Relaxed structures from a DFT study of gaseous TeH(iPr); name: hydrido(isopropyl)tellurium

They can include metastable forms and fragments. An ion may have rearranged or come apart. Learned potentials proposed many of the starting structures.

The neutral form of TeH(iPr) (3 C, 8 H and 1 Te atoms, singlet), relaxed in ωB97X-D3(BJ):
12
pbc="F F F"
Te -1.485 0.14 1.679
H -2.718 -0.632 0.897
C -0.443 0.102 -1.19
C -0.017 -0.363 0.194
C 1.302 0.264 0.633
H -0.571 1.187 -1.212
H -1.386 -0.355 -1.497
H 0.321 -0.168 -1.928
H 0.069 -1.45 0.217
H 1.612 -0.09 1.619
H 1.222 1.354 0.669
H 2.092 0.011 -0.081

The cation of TeH(iPr) (3 C, 8 H and 1 Te atoms, charge +1, doublet), relaxed in ωB97X-D3(BJ):
12
pbc="F F F"
Te 1.385 1.454 1.063
H 2.082 0 1.439
C 0.446 -0.191 -1.265
C -0.182 0.547 -0.087
C -1.01 -0.339 0.837
H 1.047 0.461 -1.901
H -0.364 -0.595 -1.878
H 1.06 -1.03 -0.93
H -0.758 1.411 -0.425
H -1.842 -0.745 0.255
H -1.435 0.209 1.68
H -0.427 -1.182 1.214

The anion of TeH(iPr) (3 C, 8 H and 1 Te atoms, charge -1, doublet), relaxed in ωB97X-D3(BJ):
12
pbc="F F F"
Te 1.195 1.429 2.893
H 0.411 2.125 1.604
C 1.016 -0.255 -0.97
C -0.448 0.007 -0.883
C -1.244 -0.68 0.171
H 1.47 0.223 -1.842
H 1.224 -1.331 -1.014
H 1.521 0.126 -0.067
H -0.825 0.946 -1.28
H -1.079 -1.765 0.149
H -2.316 -0.49 0.069
H -0.927 -0.335 1.169
